Relaxed structures: amorphous SiO2/HfO2 with an oxide layer of 75% Ge and 25% Ga

Each slab has the added oxide between SiO2 below and HfO2 above. Learned potentials melted, quenched and relaxed it. DFT then relaxed only its middle, for up to 12 steps.

A slab (Ga2Ge6Hf24O111Si24), relaxed in r2SCAN:
167
Lattice="10.5 0 0 0 10.5 0 0 0 29" pbc="T T F"
O 8.543 4.627 5.336
O 1.223 1.496 5.367
O 0.797 4.043 5.36
O 10.306 6.548 5.358
O 5.775 4.204 5.597
O 3.434 2.932 5.651
O 0.224 9.252 5.696
Si 10.056 5 5.84
Si 1.808 2.898 5.976
Si 1.114 0.074 6.148
Si 7.151 4.893 6.16
O 6.842 6.506 6.192
O 2.092 7.518 6.188
Si 0.482 7.724 6.24
O 2.669 10.062 6.202
O 4.549 8.046 6.498
Si 4.738 3.371 6.554
Si 3.081 8.616 6.836
Si 5.918 7.465 7.129
O 5.706 2.26 7.324
O 0.391 0.531 7.517
O 10.038 4.964 7.472
O 1.788 3.089 7.614
O 7.397 4.171 7.607
O 6.677 8.809 7.611
O 8.363 1.619 7.702
O 4.088 4.281 7.75
O 0.072 7.45 7.816
Si 7.131 2.637 8.091
Si 9.507 0.617 8.324
O 5.611 6.534 8.421
O 2.691 8.867 8.401
O 8.942 9.605 8.429
Si 2.647 4.184 8.486
O 1.87 5.605 8.476
Si 0.286 5.98 8.496
Si 7.537 9.067 8.957
O 7.026 2.918 9.72
O 6.796 10.373 9.695
O 9.999 6.302 9.823
O 9.797 1.03 9.902
Si 5.977 6.785 9.95
O 7.334 7.735 9.883
Si 3.411 8.653 9.889
O 2.664 3.62 10.039
O 4.258 10.021 10.095
O 4.535 7.492 10.318
O 6.367 5.398 10.714
Si 7.279 4.024 10.904
Si 5.645 10.292 10.864
O 8.843 4.459 11.045
O 2.253 8.494 10.992
Si 9.964 5.584 11.236
O 9.749 9.178 11.233
Si 9.657 0.321 11.355
O 0.97 5.061 11.394
Si 2.268 4.137 11.53
O 6.25 9.111 11.816
O 5.223 0.924 12.005
O 3.662 4.827 12.044
O 8.201 0.567 12.068
O 7.017 3.322 12.338
O 0.322 0.784 12.4
O 9.724 6.697 12.385
Si 9.819 8.294 12.59
Ga 2.639 8.378 12.745
O 1.755 3.206 12.786
Ge 7.31 9.838 13.015
O 4.303 7.63 13.11
Ge 3.776 6.007 13.297
O 0.752 8.742 13.33
O 2.069 6.513 13.539
O 8.522 8.674 13.525
O 3.238 10.296 13.501
Si 4.761 0.58 13.558
O 9.629 3.573 13.599
Ge 7.871 3.146 13.867
Hf 1.22 0.185 14.042
Si 0.681 3.379 14.017
O 6.004 10.163 14.179
O 7.891 1.489 14.482
O 4.661 1.874 14.518
O 4.405 5.387 14.832
O 1.056 2.03 14.913
O 6.752 3.969 14.908
O 9.937 10.352 15.094
O 1.14 4.437 15.214
Ga 1.349 6.293 15.201
O 10.457 7.213 15.841
O 1.7 9.425 15.854
Hf 5.22 3.168 15.954
Si 4.365 6.401 16.145
Ge 10.431 8.947 16.112
O 5.341 7.674 16.245
Hf 8.504 0.988 16.259
O 9.156 2.896 16.263
O 2.813 6.968 16.254
O 3.263 2.835 16.768
O 8.732 9.047 16.771
Hf 1.337 2.739 16.904
O 6.505 2.257 17.109
O 0.034 1.107 17.286
O 4.546 5.273 17.309
O 7.015 10.469 17.55
O 7.695 4.879 17.598
O 3.838 10.165 17.57
Hf 2.408 8.632 17.706
Hf 5.585 9.023 17.735
Ge 8.896 3.639 17.831
O 0.168 4.206 17.874
O 0.378 9.11 17.981
Ge 8.756 8.601 18.466
O 1.814 6.944 18.701
O 4.171 7.767 18.652
O 7.069 7.901 18.662
O 8.646 2.161 18.831
O 1.844 1.869 18.852
O 9.348 7.066 19.039
Hf 0.364 0.438 19.098
Hf 6.784 1.309 19.065
Hf 3.651 0.957 19.188
Hf 3.746 5.861 19.15
Hf 7.38 5.933 19.207
Hf 0.393 5.698 19.256
O 5.102 2.248 19.354
O 2.107 9.905 19.616
O 8.995 9.943 19.607
O 5.483 10.143 19.621
O 2.138 4.692 19.722
O 9.003 4.701 19.744
O 5.575 5.144 19.714
O 0.269 0.71 21.319
O 3.775 0.707 21.314
O 7.28 0.707 21.314
O 0.278 5.962 21.328
O 3.785 5.961 21.32
O 7.279 5.96 21.323
O 0.276 3.436 21.517
O 3.779 3.433 21.505
O 7.278 3.432 21.514
O 0.274 8.682 21.52
O 3.775 8.681 21.513
O 7.278 8.679 21.516
Hf 2.029 4.552 21.804
Hf 5.529 4.551 21.802
Hf 9.026 4.552 21.81
Hf 2.025 9.799 21.803
Hf 5.527 9.795 21.797
Hf 9.025 9.799 21.804
Hf 0.275 1.964 22.904
Hf 3.777 1.964 22.896
Hf 7.276 1.959 22.901
Hf 0.276 7.215 22.913
Hf 3.778 7.213 22.907
Hf 7.276 7.212 22.91
O 2.025 0.672 23.271
O 5.528 0.668 23.266
O 9.023 0.669 23.277
O 2.03 3.112 23.326
O 5.524 3.11 23.327
O 9.024 3.111 23.334
O 2.035 5.92 23.278
O 5.528 5.917 23.279
O 9.026 5.919 23.285
O 2.026 8.363 23.334
O 5.526 8.361 23.33
O 9.024 8.363 23.338

A slab (Ga2Ge6Hf24O111Si24), relaxed in r2SCAN:
167
Lattice="10.5 0 0 0 10.5 0 0 0 29" pbc="T T F"
O 4.267 8.167 5.216
O 4.216 2.88 5.344
O 5.078 5.465 5.269
O 3.462 0.288 5.459
O 1.594 2.156 5.738
O 9.48 2.924 5.656
O 6.843 3.628 5.708
Si 5.203 6.975 5.895
O 1.657 8.867 5.855
Si 3.172 1.799 6.015
Si 5.261 3.991 5.969
O 6.788 7.422 5.997
Si 3.259 9.254 5.966
O 10.28 0.239 6.091
O 8.656 5.58 6.178
O 9.494 8.159 6.227
Si 0.085 1.847 6.287
Si 8.335 3.964 6.283
Si 0.212 9.227 6.578
Si 8.275 7.118 6.659
O 4.516 6.729 7.335
O 3.715 9.208 7.536
O 3.427 1.845 7.626
O 4.916 3.97 7.581
O 0.013 2.103 7.889
O 8.313 3.641 7.863
O 0.502 9.185 8.197
O 8.092 7.309 8.279
Si 3.869 7.798 8.334
Si 4.4 2.756 8.555
O 0.164 6.38 8.61
Si 9.313 2.744 8.757
O 2.362 7.375 8.762
O 5.733 1.923 8.95
Si 0.871 7.814 9.016
O 8.314 1.854 9.654
O 10.148 3.764 9.685
O 4.66 8.174 9.701
O 3.414 3.204 9.761
Si 8.009 6.846 9.845
Si 0.062 5.301 9.861
O 6.648 6.009 10.034
Si 6.783 2.108 10.163
O 1.592 5.161 10.457
O 9.214 5.97 10.524
O 0.686 8.108 10.584
O 6.481 3.555 10.832
Si 2.968 4.357 10.833
O 4.315 5.261 10.812
O 7.886 8.191 10.756
Si 5.896 5.047 11.081
Si 4.247 8.557 11.221
O 6.542 0.998 11.3
O 3.597 10.05 11.432
O 3.069 7.558 11.747
Si 1.471 7.857 11.991
O 5.63 8.488 12.089
Si 7.235 8.486 12.191
O 2.789 3.757 12.325
O 1.899 1.35 12.596
O 6.134 5.489 12.611
Si 2.607 10.41 12.696
O 0.685 6.686 12.76
O 1.437 9.293 12.762
O 7.93 9.882 12.834
Ge 7.185 1.004 12.918
O 8.422 2.18 13.122
O 0.343 3.473 13.176
Si 1.843 2.832 13.262
O 7.863 7.609 13.433
O 5.798 1.165 13.91
O 8.512 4.934 13.95
Ge 9.319 3.376 14.009
O 3.49 10.325 14.046
Ge 6.762 5.189 14.192
Ga 0.541 6.659 14.537
Ge 8.569 8.82 14.562
Si 4.917 0.078 14.759
O 2.318 2.76 14.809
O 10.277 8.364 14.915
O 5.822 9.263 14.884
O 2.269 6.729 15.058
O 6.135 3.932 15.218
O 8.388 10.481 15.256
O 6.162 6.394 15.368
O 9.708 3.118 15.7
O 4.535 0.895 16.13
O 8.142 8.057 16.147
O 10.179 5.906 16.172
Ga 6.185 8.08 16.248
Hf 2.904 2.235 16.618
Ge 2.958 6.916 16.608
O 4.142 8.212 16.801
Si 8.049 0.043 16.854
Ge 9.485 4.383 16.91
Hf 5.801 5.016 16.957
O 3.852 5.529 17.135
Hf 10.051 7.957 17.086
O 7.674 1.531 17.378
O 4.699 3.013 17.419
O 7.812 4.558 17.427
O 6.643 9.809 17.386
O 2.095 0.735 17.541
O 1.576 7.388 17.706
O 9.366 9.965 17.664
Hf 5.711 1.212 17.894
O 6.257 7.077 17.909
O 2.312 3.474 18.163
O 9.905 3.619 18.442
O 9.428 7.134 18.638
Hf 4.72 8.546 18.811
O 4.381 10.493 18.807
O 5.92 4.753 19.062
Hf 7.68 3.567 19.449
Hf 4.236 3.678 19.412
Hf 2.312 0.205 19.457
O 5.974 2.312 19.512
Hf 7.542 7.187 19.635
O 0.679 9.281 19.565
Hf 9.583 0.097 19.682
Hf 1.089 3.522 19.723
O 0.649 1.435 19.754
Hf 1.231 7.235 19.809
O 0.613 5.428 19.97
O 3.061 8.548 19.959
O 8.587 1.822 20.135
O 3.19 1.996 20.14
O 6.043 8.434 20.104
O 3.254 5.208 20.157
O 8.261 5.326 20.195
O 8.585 8.898 20.189
O 1.95 0.07 21.77
O 7.2 0.067 21.77
O 1.95 3.568 21.771
O 7.198 3.569 21.771
O 1.95 7.069 21.769
O 7.201 7.065 21.769
O 4.478 0.069 21.971
O 9.73 0.066 21.969
O 4.478 3.571 21.97
O 9.728 3.563 21.971
O 4.479 7.069 21.968
O 9.729 7.066 21.967
Hf 3.368 1.82 22.254
Hf 8.617 1.814 22.255
Hf 3.367 5.32 22.255
Hf 8.618 5.315 22.254
Hf 3.368 8.818 22.254
Hf 8.618 8.817 22.254
Hf 0.706 0.064 23.357
Hf 5.953 0.067 23.357
Hf 0.704 3.563 23.357
Hf 5.953 3.569 23.358
Hf 0.703 7.065 23.356
Hf 5.955 7.067 23.356
O 2.002 1.816 23.727
O 7.248 1.816 23.726
O 2.002 5.319 23.728
O 7.252 5.32 23.729
O 2.002 8.816 23.727
O 7.25 8.82 23.726
O 4.808 1.821 23.782
O 10.06 1.814 23.782
O 4.811 5.321 23.781
O 10.061 5.315 23.779
O 4.81 8.817 23.781
O 10.06 8.815 23.781

A slab (Ga2Ge6Hf24O111Si24), relaxed in r2SCAN:
167
Lattice="10.5 0 0 0 10.5 0 0 0 29" pbc="T T F"
O 6.141 0.869 5.19
O 4.824 8.987 5.311
O 6.362 3.542 5.416
O 5.346 5.989 5.368
O 8.602 1.873 5.477
O 3.577 0.885 5.81
Si 7.016 2.098 5.817
Si 4.957 0.007 5.918
O 10.083 3.88 5.94
O 0.947 1.643 5.951
O 1.465 5.712 6.044
O 9.335 6.486 6.001
Si 5.143 7.518 5.978
Si 9.977 2.309 6.286
Si 5.979 4.816 6.346
Si 10.425 5.354 6.496
O 6.708 7.78 6.458
Si 2.174 0.802 6.631
O 1.809 9.721 6.602
O 3.753 7.246 6.841
Si 7.979 6.825 6.876
O 7.331 5.355 7.065
Si 2.366 6.455 7.195
O 6.782 2.084 7.429
O 5.356 10.391 7.515
O 5.014 4.557 7.627
O 1.222 7.476 7.74
O 9.706 1.882 7.832
Si 1.21 9.049 7.95
O 10.347 5.186 8.111
O 2.41 1.189 8.227
O 8.545 7.534 8.196
O 10.334 9.829 8.225
Si 6.513 0.741 8.287
O 2.702 5.34 8.322
O 7.905 10.429 8.305
Si 9.359 0.531 8.666
Si 4.13 4.897 8.943
O 2.108 9.341 9.264
Si 2.41 0.384 9.655
Si 10.474 5.074 9.718
O 6.131 0.832 9.848
O 4.539 6.196 9.845
Si 8.461 7.287 9.786
O 3.949 3.581 9.885
O 6.984 6.77 10.087
O 5.261 8.732 10.092
O 9.219 1.08 10.177
O 10.158 3.568 10.2
O 9.358 6.066 10.307
O 3.767 0.392 10.461
O 1.342 5.555 10.458
Si 5.54 7.214 10.632
O 8.895 8.597 10.646
Si 5.204 10.251 10.641
O 1.379 1.001 10.722
Si 9.396 2.436 11.049
O 7.918 3.005 11.47
Si 4.145 3.666 11.495
O 5.51 4.569 11.604
Si 1.768 5.52 12.018
O 2.817 4.271 12.179
O 5.643 7.225 12.241
Si 9.235 9.083 12.163
O 5.551 10.21 12.209
Si 0.835 0.786 12.255
O 4.542 2.284 12.265
Ge 6.998 4.157 12.343
O 0.173 9.775 12.279
O 10.204 1.969 12.365
O 2.572 6.834 12.56
O 8.127 10.171 12.608
O 0.371 5.417 12.869
O 8.981 7.734 13.136
O 7.781 5.422 13.224
Si 6.691 10.171 13.333
O 1.927 0.972 13.408
Ga 6.915 7.165 13.528
Ge 5.223 2.169 13.857
O 6.39 3.527 13.928
Ge 10.11 6.545 14.002
O 6.399 0.957 14.261
Ge 2.449 7.091 14.306
O 6.63 8.889 14.292
O 0.811 7.701 14.553
O 2.408 5.487 15.007
O 3.656 8.054 15.03
O 4.035 2.275 15.089
O 10.263 0.749 15.182
O 9.387 5.665 15.282
Hf 1.595 1.277 15.367
Hf 7.685 4.554 15.372
O 6.882 6.776 15.355
O 8.446 2.885 15.859
O 1.515 3.115 16.131
Ge 7.015 8.384 16.27
O 2.514 10.379 16.399
Ge 1.969 4.736 16.53
O 8.278 9.565 16.496
Hf 8.954 1.049 16.608
Ga 4.562 3.096 16.633
O 6.002 4.304 16.551
O 5.645 9.564 16.737
Hf 3.767 8.96 16.799
O 3.562 4.498 17.273
O 0.907 5.653 17.572
O 6.929 7.286 17.769
O 10.415 1.385 17.854
O 3.998 7.142 17.858
O 4.386 1.885 17.98
O 7.349 1.63 18.09
Hf 5.471 5.508 18.191
Hf 5.852 0.355 18.631
O 4.029 9.568 18.894
O 7.134 4.705 18.967
O 7.074 9.527 19.405
O 1.769 3.833 19.52
O 9.626 3.884 19.477
Hf 0.471 5.472 19.481
Hf 0.38 2.206 19.6
O 4.616 4.478 19.599
Hf 3.639 2.812 19.71
Hf 7.705 2.942 19.674
Hf 7.511 7.666 19.669
Hf 3.761 7.799 19.749
O 2.097 6.711 20.132
O 9.272 6.693 20.063
O 5.608 6.928 20.085
O 2.168 1.397 20.195
O 5.653 1.641 20.188
O 9.1 1.502 20.263
O 0.395 2.725 21.835
O 3.889 2.727 21.833
O 7.397 2.724 21.832
O 0.394 7.974 21.83
O 3.889 7.976 21.83
O 7.397 7.974 21.827
O 0.398 0.198 22.025
O 3.897 0.202 22.024
O 7.398 0.199 22.026
O 0.4 5.446 22.026
O 7.399 5.448 22.02
O 3.897 5.45 22.025
Hf 2.147 1.319 22.317
Hf 5.648 1.316 22.316
Hf 9.149 1.316 22.317
Hf 2.147 6.567 22.316
Hf 5.649 6.566 22.311
Hf 9.149 6.565 22.313
Hf 0.398 3.981 23.419
Hf 3.897 3.984 23.416
Hf 7.399 3.982 23.413
Hf 0.397 9.229 23.415
Hf 3.896 9.233 23.414
Hf 7.398 9.229 23.413
O 2.146 2.691 23.789
O 5.646 2.692 23.784
O 9.148 2.689 23.788
O 2.15 5.133 23.846
O 5.65 5.132 23.84
O 9.146 5.131 23.842
O 2.145 7.941 23.785
O 5.647 7.94 23.779
O 9.147 7.938 23.782
O 2.148 10.382 23.844
O 5.647 10.38 23.843
O 9.148 10.379 23.844

A slab (Ga2Ge6Hf24O111Si24), relaxed in r2SCAN:
167
Lattice="10.5 0 0 0 10.5 0 0 0 29" pbc="T T F"
O 1.266 4.502 5.282
O 0.423 7.21 5.391
O 9.204 5.132 5.459
O 2.024 1.841 5.608
O 6.231 4.824 5.647
O 7.524 7.031 5.716
O 1.295 9.807 5.676
Si 0.225 5.643 5.847
O 9.134 9.117 5.83
O 6.347 9.361 5.797
O 3.734 3.728 5.991
Si 2.143 3.384 6.111
Si 7.704 5.474 6.054
Si 0.193 8.676 6.116
O 3.873 10.435 6.199
Si 2.305 0.413 6.341
Si 7.675 8.526 6.277
Si 4.957 4.532 6.676
Si 5.14 9.681 6.872
O 4.251 5.845 7.314
O 0.579 5.734 7.441
O 7.866 5.01 7.602
O 4.654 8.32 7.612
O 1.551 3.405 7.653
O 0.396 8.59 7.707
O 2.048 0.667 7.925
O 5.615 3.677 7.893
O 7.579 8.41 7.903
O 5.914 10.472 8.074
O 7.849 2.363 8.342
Si 7.139 3.821 8.422
Si 4.088 7.032 8.402
Si 1.022 4.642 8.565
O 2.556 7.418 8.752
Si 7.001 9.549 8.897
O 10.357 1.356 8.983
Si 1.189 8.236 9.055
Si 1.277 0.654 9.318
Si 8.792 1.47 9.34
O 8.25 10.475 9.329
O 10.222 4.62 9.548
O 2.24 4.83 9.662
O 4.825 6.671 9.777
O 0.239 7.242 9.945
O 1.283 9.622 9.869
O 7.055 4.287 9.957
O 6.238 9.067 10.199
O 2.059 1.463 10.46
Si 10.218 5.88 10.631
O 8.772 2.096 10.832
O 8.717 5.981 11.185
Si 2.255 4.839 11.307
Si 7.399 5.054 11.316
Si 4.768 6.629 11.403
O 0.809 5.443 11.772
O 3.454 5.784 11.827
O 6.148 5.891 11.848
Si 2.229 1.798 12.021
O 2.428 3.407 12.02
Ga 6.343 8.896 11.973
O 8.082 8.587 12.122
O 4.798 8.014 12.229
Si 8.251 2.42 12.288
O 7.697 3.933 12.451
O 3.523 1.07 12.703
O 7.072 1.399 12.711
O 0.976 1.258 12.882
O 10.446 7.596 13.212
O 9.353 2.366 13.479
Ge 9.1 8.723 13.478
O 9.317 10.43 13.728
O 6.354 9.921 14.121
Si 0.101 0.858 14.19
Si 6.616 1.028 14.22
Si 3.757 1.309 14.302
O 5.261 1.856 14.506
Ge 0.973 6.989 14.491
O 2.696 2.415 14.741
O 2.406 8.028 14.656
O 2.068 5.545 14.786
O 9.774 4.906 14.887
O 8.218 8.061 14.877
O 0.866 10.083 14.931
O 3.677 10.459 15.224
Hf 8.9 3.211 15.257
O 7.593 1.476 15.465
O 0.014 1.887 15.544
O 5.048 7.638 15.477
O 7.279 4.525 15.648
Ga 2.573 3.907 15.68
O 4.311 4.744 15.819
Hf 6.491 8.796 15.82
Hf 3.407 6.752 15.943
Ge 2.25 9.667 15.866
Hf 8.913 6.322 15.962
O 0.143 7.266 16.003
Ge 5.821 4.213 16.563
O 7.203 7.124 16.826
O 2.697 8.408 17.079
O 5.849 2.617 17.239
O 1.837 0.402 17.315
O 1.889 3.335 17.282
O 6.268 10.185 17.338
O 8.993 2.932 17.42
O 2.558 5.851 17.6
O 9.285 0.421 17.709
Hf 0.386 1.899 17.662
Hf 7.417 1.458 17.771
O 9.104 5.629 17.788
O 5.88 5.168 18.097
Ge 7.22 6.965 18.564
O 5.786 7.849 18.921
O 8.441 8.201 18.896
Hf 2.274 7.308 18.997
Hf 2.305 4.401 19.141
O 0.388 3.353 19.227
Hf 9.111 4.316 19.194
O 0.832 8.795 19.183
Hf 2.328 10.327 19.212
Hf 5.521 9.731 19.283
Hf 9.522 9.703 19.271
O 7.291 3.172 19.416
O 4.103 3.452 19.439
O 3.6 8.795 19.442
Ge 5.723 4.057 19.525
O 7.363 0.425 19.606
O 4.087 0.712 19.68
O 0.549 0.817 19.658
O 0.835 5.946 19.694
O 7.574 5.787 19.81
O 3.636 6.019 19.807
O 2.247 4.702 21.349
O 9.247 4.697 21.349
O 2.242 9.948 21.349
O 5.75 4.694 21.352
O 5.748 9.945 21.354
O 9.238 9.948 21.352
O 2.245 7.225 21.535
O 5.744 7.219 21.543
O 9.242 7.222 21.539
O 2.247 1.972 21.551
O 5.747 1.969 21.558
O 9.245 1.973 21.553
Hf 0.494 0.858 21.838
Hf 3.995 0.858 21.845
Hf 7.496 0.855 21.846
Hf 0.493 6.107 21.827
Hf 3.993 6.105 21.833
Hf 7.494 6.103 21.833
Hf 2.247 3.444 22.935
Hf 5.749 3.44 22.939
Hf 9.249 3.443 22.937
Hf 2.243 8.688 22.928
Hf 5.745 8.686 22.933
Hf 9.243 8.687 22.931
O 0.496 4.733 23.3
O 3.994 4.732 23.305
O 7.499 4.731 23.308
O 0.49 9.977 23.303
O 3.99 9.976 23.307
O 7.492 9.975 23.313
O 0.498 2.292 23.366
O 3.996 2.292 23.372
O 7.498 2.29 23.374
O 0.495 7.537 23.355
O 3.991 7.536 23.359
O 7.494 7.534 23.36

A slab (Ga2Ge6Hf24O111Si24), relaxed in r2SCAN:
167
Lattice="10.5 0 0 0 10.5 0 0 0 29" pbc="T T F"
O 4.432 2.27 5.123
O 1.666 3.479 5.24
O 6.175 0.134 5.408
O 7.003 2.709 5.541
O 9.395 3.806 5.467
O 8.606 9.774 5.792
Si 5.783 1.675 5.85
Si 3.135 2.977 5.856
O 7.207 5.324 6.083
O 6.801 7.912 6.065
O 0.163 8.031 6.115
Si 0.353 3.848 6.191
Si 7.929 3.869 6.194
Si 7.053 9.508 6.235
O 0.58 0.2 6.349
O 3.737 4.37 6.421
Si 10.016 9.482 6.532
O 2.503 6.864 6.568
O 0.433 5.36 6.808
O 2.725 1.775 6.862
Si 6.63 6.561 6.97
Si 0.928 6.899 7.021
Si 3.577 5.791 7.167
O 0.365 2.667 7.338
O 5.041 6.431 7.259
Si 1.262 1.297 7.351
O 5.627 1.62 7.485
O 8.175 3.65 7.78
O 6.676 9.743 7.808
O 9.646 9.429 8.1
O 7.392 6.573 8.415
Si 6.426 0.661 8.542
O 2.892 5.455 8.598
O 0.65 7.372 8.576
O 1.536 0.612 8.78
O 7.923 1.244 8.805
Si 8.194 2.821 9.134
Si 10.241 8.491 9.305
O 9.633 3.045 9.824
O 5.484 0.47 9.856
Si 7.665 6.999 9.935
O 6.908 3.335 9.987
Si 3.525 5.057 10.038
O 5.112 5.446 9.997
O 9.112 7.67 10.106
Si 1.442 0.232 10.338
O 3.598 3.456 10.433
O 6.548 8.054 10.424
O 0.573 9.361 10.387
Si 6.323 4.631 10.752
O 2.963 10.481 10.828
O 7.551 5.677 10.892
Si 4.526 0.272 11.162
O 0.656 1.376 11.205
Si 10.285 2.764 11.276
O 2.662 5.682 11.291
O 0.761 3.946 11.78
Si 4.238 3.161 11.932
Ge 6.612 8.726 12.02
O 4.542 1.61 12.079
O 5.606 4.054 12.101
O 5.118 9.597 12.107
O 8.967 2.776 12.214
O 8.048 9.655 12.176
Si 1.972 4.756 12.47
O 3.135 3.716 12.995
O 6.513 7.32 13.13
Ga 9.223 10.09 13.469
O 0.131 9.004 13.622
O 7.114 1.676 13.73
Si 8.612 2.385 13.748
O 1.447 5.572 13.762
O 9.695 1.227 14.085
O 3.016 8.775 14.262
Si 6.546 6.753 14.614
O 8.652 3.687 14.699
Ge 1.39 8.907 14.78
O 7.902 9.837 14.926
Ge 6.594 0.658 15.051
O 5.105 10.351 15.068
O 6.472 5.207 15.225
O 8.05 7.088 15.271
Si 1.371 5.878 15.369
O 5.203 7.226 15.408
Ga 4.245 8.85 15.602
O 1.086 7.431 15.668
O 2.791 5.395 16.041
O 1.421 10.255 15.966
O 0.062 5.198 16.079
Hf 8.626 4.993 16.153
Ge 8.193 8.659 16.208
Ge 1.375 1.387 16.411
O 6.841 1.617 16.433
O 2.805 2.348 16.389
Hf 4.706 5.314 16.39
O 10.41 2.282 16.522
O 9.669 8.865 17.028
O 6.748 8.761 17.141
O 3.514 8.375 17.227
O 4.976 3.57 17.316
O 8.304 3.708 17.705
O 8.458 6.524 17.89
Hf 6.695 2.309 18.233
O 5.232 6.105 18.158
O 1.495 1.452 18.349
Hf 3.448 2.572 18.288
O 4.884 1.169 18.398
Hf 9.948 2.653 18.383
O 8.455 1.241 18.537
O 1.575 7.109 18.605
Hf 6.773 7.474 18.719
Hf 10.014 7.712 18.689
Ge 3.296 7.953 18.885
O 0.462 4.147 19.112
O 5.132 8.637 19.362
O 3.208 4.234 19.462
O 8.203 8.615 19.559
O 0.006 9.509 19.591
O 6.099 3.527 19.757
O 2.865 9.439 19.768
Hf 1.433 0.309 20.026
Hf 5.068 5.116 20.025
Hf 1.502 5.542 19.956
Hf 4.819 10.488 20.011
Hf 8.627 10.483 20.045
O 6.693 0.801 20.33
O 3.373 6.706 20.321
O 3.239 1.402 20.414
O 10.198 1.459 20.427
O 10.345 6.653 20.445
O 6.518 6.489 20.471
O 1.465 0.146 22.105
O 4.967 0.149 22.105
O 8.473 0.145 22.106
O 1.464 5.395 22.106
O 4.963 5.398 22.104
O 8.473 5.397 22.106
O 1.465 2.674 22.302
O 4.962 2.677 22.298
O 8.462 2.674 22.303
O 1.461 7.924 22.305
O 4.961 7.925 22.302
O 8.459 7.923 22.304
Hf 3.213 1.562 22.589
Hf 6.711 1.564 22.59
Hf 10.213 1.561 22.589
Hf 3.21 6.813 22.591
Hf 6.71 6.812 22.592
Hf 10.211 6.811 22.592
Hf 1.464 4.147 23.69
Hf 4.962 4.148 23.689
Hf 8.465 4.147 23.69
Hf 1.462 9.398 23.691
Hf 4.962 9.399 23.69
Hf 8.462 9.397 23.691
O 3.212 0.193 24.062
O 6.714 0.192 24.06
O 10.214 0.191 24.063
O 3.214 3.002 24.115
O 6.71 3.002 24.114
O 10.214 3.001 24.113
O 3.212 5.443 24.063
O 6.713 5.441 24.061
O 10.215 5.442 24.065
O 3.213 8.253 24.116
O 6.708 8.251 24.118
O 10.21 8.251 24.115
